Relaxed surfaces of In4GeS3 (I4/mmm)

Miller indices refer to the conventional cell with roughly a = 5.7 Å, c = 11.3 Å. A slab's termination, or an adsorbate's site, needn't be the most stable one. Unless it was free, the lattice is the bulk crystal's, which may come from another functional.

A (001) slab with In4 beyond the crystal's formula (Ge4In20S12), relaxed in r2SCAN:
36
Lattice="7.9495 0 0 0 7.9495 0 0 0 25.6082" pbc="T T F"
In 3.987 0 7.036
In 7.938 3.975 7.036
In 0.017 0 7.218
S 5.962 1.987 7.222
In 3.958 3.975 7.218
S 5.962 5.962 7.222
In 5.962 1.987 9.937
In 5.962 5.962 9.937
Ge 3.977 0 10.013
Ge 7.947 3.975 10.013
In 1.987 1.987 10.051
In 1.987 5.962 10.051
S 7.905 0 10.245
S 4.019 3.975 10.245
In 4.016 0 12.727
In 7.909 3.975 12.727
S 1.987 1.987 12.804
S 5.962 1.987 12.804
S 1.987 5.962 12.804
S 5.962 5.962 12.804
In 7.909 0 12.881
In 4.016 3.975 12.881
S 4.019 0 15.363
S 7.905 3.975 15.363
Ge 7.947 0 15.595
In 1.987 1.987 15.557
Ge 3.977 3.975 15.595
In 1.987 5.962 15.557
In 5.962 1.987 15.671
In 5.962 5.962 15.671
In 3.958 0 18.39
S 5.962 1.987 18.386
In 0.017 3.975 18.39
S 5.962 5.962 18.386
In 7.938 0 18.573
In 3.987 3.975 18.573

A (001) slab with GeIn2S beyond the crystal's formula (Ge3In10S7), relaxed in r2SCAN:
20
Lattice="5.6212 0 0 0 5.6212 0 0 0 25.5532" pbc="T T F"
Ge 0 0 7.149
In 2.811 0 7.228
In 0 2.811 7.228
S 2.811 2.811 7.46
In 0 0 9.887
S 2.811 0 9.999
S 0 2.811 9.999
In 2.811 2.811 10.026
S 0 0 12.777
In 2.811 0 12.777
In 0 2.811 12.777
Ge 2.811 2.811 12.777
In 2.811 2.811 15.528
S 2.811 0 15.555
S 0 2.811 15.555
In 0 0 15.666
S 2.811 2.811 18.093
In 2.811 0 18.325
In 0 2.811 18.325
Ge 0 0 18.404

A (001) slab with In2 beyond the crystal's formula (Ge4In18S12), relaxed in r2SCAN:
34
Lattice="7.9495 0 0 0 7.9495 0 0 0 25.6082" pbc="T T F"
In 3.777 0 7.043
In 0.029 3.975 7.071
In 7.776 0 7.346
S 1.8 1.908 7.339
S 1.8 6.042 7.339
In 2.005 2.017 9.894
In 2.005 5.933 9.894
Ge 4.059 0 9.998
In 5.978 1.972 10.093
Ge 7.863 3.975 10.085
In 5.978 5.977 10.093
S 0.098 0 10.319
S 3.894 3.975 10.258
In 3.923 0 12.698
S 1.987 1.986 12.804
S 5.962 1.975 12.804
In 0.029 3.975 12.777
In 3.946 3.975 12.831
S 1.987 5.963 12.804
S 5.962 5.975 12.804
In 0.052 0 12.91
S 3.876 0 15.289
S 0.081 3.975 15.351
In 5.947 1.972 15.515
Ge 4.061 3.975 15.523
In 5.947 5.977 15.515
Ge 7.865 0 15.61
In 1.969 2.017 15.714
In 1.969 5.933 15.714
In 4.148 0 18.262
S 2.175 1.908 18.27
S 2.175 6.042 18.27
In 3.945 3.975 18.537
In 0.198 0 18.565

A (001) slab with In2S4 beyond the crystal's formula (Ge4In18S16), relaxed in r2SCAN:
38
Lattice="7.9495 0 0 0 7.9495 0 0 0 25.6082" pbc="T T F"
S 1.815 1.828 7.203
S 6.134 1.828 7.203
S 1.815 6.122 7.203
S 6.134 6.122 7.203
In 0 0 7.445
In 3.975 0 7.373
In 0 3.975 7.404
In 2.01 2.009 9.92
In 5.94 2.009 9.92
In 2.01 5.941 9.92
In 5.94 5.941 9.92
S 0 0 10.146
Ge 3.975 0 10.106
Ge 0 3.975 10.163
S 3.975 3.975 10.155
In 3.975 3.975 12.741
In 0 0 12.81
In 3.975 0 12.798
S 1.987 1.97 12.804
S 5.962 1.97 12.804
S 1.987 5.979 12.804
S 5.962 5.979 12.804
In 0 3.975 12.867
Ge 3.975 3.975 15.445
Ge 0 0 15.502
S 3.975 0 15.462
S 0 3.975 15.453
In 1.965 2.009 15.689
In 5.984 2.009 15.689
In 1.965 5.941 15.689
In 5.984 5.941 15.689
In 0 0 18.235
In 3.975 0 18.164
In 3.975 3.975 18.204
S 2.16 1.828 18.405
S 5.79 1.828 18.405
S 2.16 6.122 18.405
S 5.79 6.122 18.405
